Relaxed surfaces of GaN9Sc9 (P4/mmm)

Miller indices refer to the conventional cell with roughly a = 3.2 Å, c = 22.0 Å. A slab's termination, or an adsorbate's site, needn't be the most stable one. Unless it was free, the lattice is the bulk crystal's, which may come from another functional.

A (001) slab (1 Ga, 9 N and 9 Sc atoms), relaxed in r2SCAN with the first 12 atoms held:
19
Lattice="3.1771 0 0 0 3.1771 0 0 0 34.8637" pbc="T T F"
Sc 0 0 11.722
N 1.589 1.589 11.677
N 0 0 13.943
Sc 1.589 1.589 13.961
Sc 0 0 16.203
N 1.589 1.589 16.193
N 0 0 18.446
Sc 1.589 1.589 18.446
Sc 0 0 20.689
N 1.589 1.589 20.7
N 0 0 22.95
Sc 1.589 1.589 22.932
Ga 0 0 7.355
N 0 0 9.472
Sc 1.589 1.589 9.515
Sc 0 0 25.195
N 1.589 1.589 25.199
N 0 0 27.389
Sc 1.589 1.589 27.381

A (111) slab (5 Ga, 45 N and 45 Sc atoms), relaxed in r2SCAN with the first 34 atoms held:
95
Lattice="4.4932 0 0 2.2466 22.1072 0 0 0 25.8685" pbc="T T F"
Sc 2.247 12.943 11.03
N 4.493 12.953 11.031
N 2.247 15.191 11.26
Sc 4.493 15.173 11.258
Sc 2.247 17.4 11.486
N 4.493 17.445 11.49
N 2.247 19.607 11.711
Sc 4.493 19.632 11.714
Ga 2.247 21.651 11.92
Sc 2.247 1.562 12.126
N 4.493 1.587 12.129
N 2.247 3.749 12.349
Sc 4.493 3.794 12.354
Sc 2.247 6.021 12.582
N 4.493 6.003 12.58
N 2.247 8.241 12.808
Sc 4.493 8.251 12.809
Sc 2.247 10.483 13.037
N 4.493 10.483 13.037
N 2.247 12.725 13.266
Sc 4.493 12.714 13.265
Sc 2.247 14.945 13.493
N 4.493 14.963 13.495
N 2.247 17.217 13.725
Sc 4.493 17.172 13.721
Sc 2.247 19.404 13.949
N 4.493 19.378 13.946
Ga 4.493 21.422 14.155
Sc 4.493 1.334 14.361
N 2.247 1.359 14.364
N 4.493 3.52 14.584
Sc 2.247 3.565 14.589
N 2.247 5.775 14.815
Sc 4.493 5.793 14.817
Ga 4.493 0.054 7.513
N 4.493 2.041 7.742
Sc 2.247 2.126 7.816
N 2.247 4.231 7.936
Sc 4.493 4.276 7.973
Sc 2.247 6.492 8.181
N 4.493 6.469 8.157
N 2.247 8.704 8.386
Sc 4.493 8.709 8.402
Sc 2.247 10.932 8.628
N 4.493 10.939 8.615
N 2.247 13.173 8.847
Ga 4.493 21.56 8.828
Sc 4.493 13.154 8.857
Sc 2.247 15.372 9.084
N 4.493 15.396 9.072
N 2.247 17.627 9.293
Sc 4.493 17.57 9.306
Sc 2.247 19.755 9.5
N 4.493 19.755 9.514
Sc 4.493 1.785 9.948
N 2.247 1.869 9.935
N 4.493 4.022 10.119
Sc 2.247 4.031 10.153
N 2.247 6.263 10.341
Sc 4.493 6.253 10.356
Sc 2.247 8.483 10.577
N 4.493 8.486 10.569
N 2.247 10.718 10.795
Sc 4.493 10.711 10.805
Sc 2.247 8.02 15.034
N 4.493 8.007 15.06
N 2.247 10.245 15.284
Sc 4.493 10.246 15.264
Sc 2.247 12.468 15.488
N 4.493 12.48 15.509
N 2.247 14.727 15.744
Sc 4.493 14.696 15.718
Sc 2.247 16.916 15.934
N 4.493 16.967 15.967
Ga 2.247 21.275 16.026
N 2.247 19.245 16.349
Sc 4.493 19.164 16.316
Sc 2.247 1.203 16.548
N 4.493 1.072 16.666
N 2.247 3.284 16.785
Sc 4.493 3.37 16.765
N 4.493 5.525 17.014
Sc 2.247 5.592 16.988
N 2.247 7.769 17.235
Sc 4.493 7.805 17.219
Sc 2.247 10.02 17.443
N 4.493 10.007 17.462
N 2.247 12.243 17.685
Sc 4.493 12.235 17.669
Sc 2.247 14.434 17.894
N 4.493 14.451 17.916
Sc 4.493 16.64 18.129
N 2.247 16.686 18.153
Sc 2.247 18.722 18.425
N 4.493 18.769 18.38

A (110) slab (5 Ga, 45 N and 45 Sc atoms), relaxed in r2SCAN:
95
Lattice="4.4932 0 0 0 21.9927 0 0 0 23.8863" pbc="T T F"
N 0 1.966 7.435
N 0 20.027 7.435
Sc 2.247 2.15 7.543
N 2.247 4.243 7.463
Sc 0 4.331 7.506
N 0 6.491 7.476
Sc 2.247 6.55 7.505
N 2.247 8.748 7.475
Sc 0 8.774 7.499
N 0 10.996 7.477
Sc 2.247 10.996 7.5
Sc 0 13.218 7.499
N 2.247 13.245 7.475
Sc 2.247 15.443 7.505
N 0 15.502 7.476
Sc 0 17.662 7.506
N 2.247 17.75 7.463
Sc 2.247 19.842 7.543
Ga 0 0 7.859
Ga 2.247 0 9.694
Sc 0 2.088 9.747
N 2.247 2.142 9.661
N 0 4.273 9.669
Sc 2.247 4.314 9.719
Sc 0 6.543 9.696
N 2.247 6.53 9.672
N 0 8.759 9.673
Sc 2.247 8.77 9.693
Sc 0 10.996 9.693
N 2.247 10.996 9.674
N 0 13.234 9.673
Sc 2.247 13.222 9.693
Sc 0 15.449 9.696
N 2.247 15.463 9.672
N 0 17.719 9.669
Sc 2.247 17.678 9.719
Sc 0 19.904 9.747
N 2.247 19.851 9.661
Ga 0 0 11.943
Sc 2.247 2.05 11.943
N 0 2.137 11.943
Sc 0 4.327 11.943
N 2.247 4.278 11.943
N 0 6.527 11.943
Sc 2.247 6.547 11.943
Sc 0 8.773 11.943
N 2.247 8.759 11.943
N 0 10.996 11.943
Sc 2.247 10.996 11.943
Sc 0 13.219 11.943
N 2.247 13.234 11.943
Sc 2.247 15.446 11.943
N 0 15.465 11.943
Sc 0 17.666 11.943
N 2.247 17.715 11.943
N 0 19.855 11.943
Sc 2.247 19.943 11.943
Sc 0 2.088 14.139
Sc 0 19.904 14.139
Ga 2.247 0 14.192
N 2.247 2.142 14.225
N 0 4.273 14.217
Sc 2.247 4.314 14.167
Sc 0 6.543 14.19
N 2.247 6.53 14.214
N 0 8.759 14.214
Sc 2.247 8.77 14.193
Sc 0 10.996 14.193
N 2.247 10.996 14.213
N 0 13.234 14.214
Sc 2.247 13.222 14.193
Sc 0 15.449 14.19
N 2.247 15.463 14.214
N 0 17.719 14.217
Sc 2.247 17.678 14.167
N 2.247 19.851 14.225
Ga 0 0 16.028
Sc 2.247 2.15 16.344
Sc 2.247 19.842 16.344
N 2.247 4.243 16.423
Sc 0 4.331 16.38
N 0 6.491 16.41
Sc 2.247 6.55 16.381
N 2.247 8.748 16.412
Sc 0 8.774 16.387
N 0 10.996 16.409
Sc 2.247 10.996 16.387
Sc 0 13.218 16.387
N 2.247 13.245 16.412
Sc 2.247 15.443 16.381
N 0 15.502 16.41
Sc 0 17.662 16.38
N 2.247 17.75 16.423
N 0 1.966 16.452
N 0 20.027 16.452

A (113) slab (5 Ga, 45 N and 45 Sc atoms), relaxed in r2SCAN with the first 48 atoms held:
95
Lattice="4.4932 0 0 2.2466 23.0022 0 0 0 28.7468" pbc="T T F"
Sc 2.247 22.967 11.746
N 4.493 22.992 11.753
Sc 2.247 16.284 12.048
N 4.493 16.328 12.061
Sc 2.247 9.197 12.225
N 4.493 9.197 12.225
Sc 2.247 2.11 12.403
N 4.493 2.067 12.39
N 2.247 18.405 12.697
Sc 4.493 18.429 12.705
Sc 4.493 11.342 12.883
N 2.247 11.352 12.886
N 2.247 4.233 13.054
Sc 4.493 4.251 13.059
Ga 2.247 20.369 13.299
Sc 2.247 13.486 13.54
N 4.493 13.503 13.545
Sc 2.247 6.394 13.716
N 4.493 6.384 13.713
N 2.247 22.334 13.901
Sc 4.493 22.309 13.894
Sc 4.493 15.626 14.196
N 2.247 15.669 14.209
N 2.247 8.539 14.373
Sc 4.493 8.539 14.373
N 2.247 1.409 14.538
Sc 4.493 1.452 14.551
N 4.493 17.747 14.845
Sc 2.247 17.771 14.853
Sc 2.247 10.684 15.031
N 4.493 10.694 15.034
Sc 2.247 3.592 15.207
N 4.493 3.575 15.202
Ga 4.493 19.711 15.447
N 2.247 12.845 15.693
Sc 4.493 12.827 15.688
N 2.247 5.726 15.861
Sc 4.493 5.736 15.864
Sc 2.247 21.651 16.042
N 4.493 21.675 16.049
Sc 2.247 14.968 16.344
N 4.493 15.011 16.357
Sc 2.247 7.881 16.521
N 4.493 7.881 16.521
Sc 2.247 0.794 16.699
N 4.493 0.75 16.686
N 2.247 17.088 16.993
Sc 4.493 17.113 17.001
N 2.247 1.41 7.597
Sc 4.493 1.414 7.578
Sc 2.247 3.447 8.186
N 4.493 3.413 8.173
N 2.247 5.584 8.822
Sc 4.493 5.584 8.836
Ga 2.247 21.396 9.249
Sc 2.247 0.662 9.55
Sc 2.247 7.708 9.483
N 4.493 7.706 9.473
N 4.493 0.6 9.584
Sc 4.493 9.847 10.138
N 2.247 9.855 10.129
N 2.247 2.762 10.264
Sc 4.493 2.782 10.296
Sc 2.247 11.988 10.794
N 4.493 11.999 10.789
Sc 2.247 4.916 10.922
N 4.493 4.911 10.905
Ga 4.493 21.052 11.109
Sc 4.493 14.133 11.448
N 2.247 14.15 11.438
N 2.247 7.06 11.563
Sc 4.493 7.06 11.577
N 2.247 10.009 17.179
Sc 4.493 10.016 17.171
N 2.247 2.93 17.308
Sc 4.493 2.947 17.303
Ga 2.247 19.101 17.446
N 4.493 12.146 17.834
Sc 2.247 12.156 17.827
Sc 2.247 5.091 17.953
N 4.493 5.072 17.954
N 2.247 14.295 18.472
Sc 4.493 14.293 18.451
N 2.247 7.214 18.614
Sc 4.493 7.231 18.61
N 4.493 16.364 19.146
Sc 2.247 16.389 19.189
Sc 2.247 9.364 19.265
N 4.493 9.352 19.272
N 2.247 11.477 19.916
Sc 4.493 11.489 19.91
Sc 2.247 13.612 20.567
N 4.493 13.62 20.576
Sc 4.493 15.645 21.126
N 2.247 15.656 21.136

A (112) slab (5 Ga, 45 N and 45 Sc atoms), relaxed in r2SCAN with the first 41 atoms held:
95
Lattice="4.4932 0 0 0 22.447 0 0 0 27.2944" pbc="T T F"
N 0 9.874 11.446
Sc 2.247 9.874 11.446
Ga 2.247 21.098 11.446
Sc 0 0.639 11.852
N 2.247 0.664 11.857
Sc 0 12.072 11.895
N 2.247 12.082 11.897
N 0 2.793 12.292
Sc 2.247 2.837 12.301
N 0 14.287 12.347
Sc 2.247 14.269 12.344
Sc 0 5.03 12.749
N 2.247 5.013 12.746
Sc 0 16.462 12.792
N 2.247 16.507 12.801
N 0 7.217 13.196
Sc 2.247 7.227 13.198
N 0 18.635 13.236
Sc 2.247 18.66 13.241
Sc 0 9.425 13.647
N 2.247 9.425 13.647
Ga 0 20.648 13.647
N 0 0.214 14.058
Sc 2.247 0.189 14.053
N 0 11.633 14.098
Sc 2.247 11.622 14.096
N 2.247 2.343 14.493
Sc 0 2.387 14.502
Sc 0 13.819 14.545
N 2.247 13.837 14.549
N 0 4.563 14.947
Sc 2.247 4.581 14.951
Sc 2.247 16.013 14.993
N 0 16.057 15.002
Sc 0 6.777 15.399
N 2.247 6.767 15.397
Sc 0 18.211 15.442
N 2.247 18.186 15.437
N 0 8.975 15.848
Sc 2.247 8.975 15.848
Ga 2.247 20.199 15.848
Sc 0 1.698 7.533
N 2.247 1.687 7.564
N 0 3.729 7.964
Sc 2.247 3.765 7.981
Sc 0 5.955 8.42
N 2.247 5.952 8.403
N 0 8.125 8.849
Sc 2.247 8.128 8.861
Sc 0 10.317 9.307
N 2.247 10.327 9.296
Ga 0 21.442 9.437
N 0 1.049 9.618
Sc 2.247 1.096 9.58
N 0 12.524 9.748
Sc 2.247 12.51 9.756
Sc 0 3.302 10.136
N 2.247 3.273 10.107
Sc 0 14.698 10.2
N 2.247 14.717 10.195
N 0 5.477 10.541
Sc 2.247 5.486 10.559
N 0 16.929 10.639
Sc 2.247 16.89 10.658
Sc 0 7.683 11.007
N 2.247 7.682 10.992
Sc 0 19.033 11.039
N 2.247 19.02 11.151
N 2.247 22.277 16.144
Sc 0 11.166 16.288
N 2.247 11.167 16.303
Sc 0 22.263 16.255
Sc 2.247 1.96 16.637
N 0 1.921 16.655
Sc 2.247 13.363 16.736
N 0 13.373 16.753
N 2.247 4.132 17.099
Sc 0 4.151 17.094
Sc 0 15.548 17.159
N 2.247 15.577 17.187
N 0 6.325 17.546
Sc 2.247 6.34 17.538
N 0 17.8 17.677
Sc 2.247 17.753 17.714
Ga 0 19.855 17.857
Sc 0 8.532 17.987
N 2.247 8.523 17.999
N 0 10.724 18.445
Sc 2.247 10.722 18.433
Sc 0 12.895 18.875
N 2.247 12.897 18.891
N 0 15.12 19.33
Sc 2.247 15.084 19.314
N 2.247 17.162 19.73
Sc 0 17.151 19.762
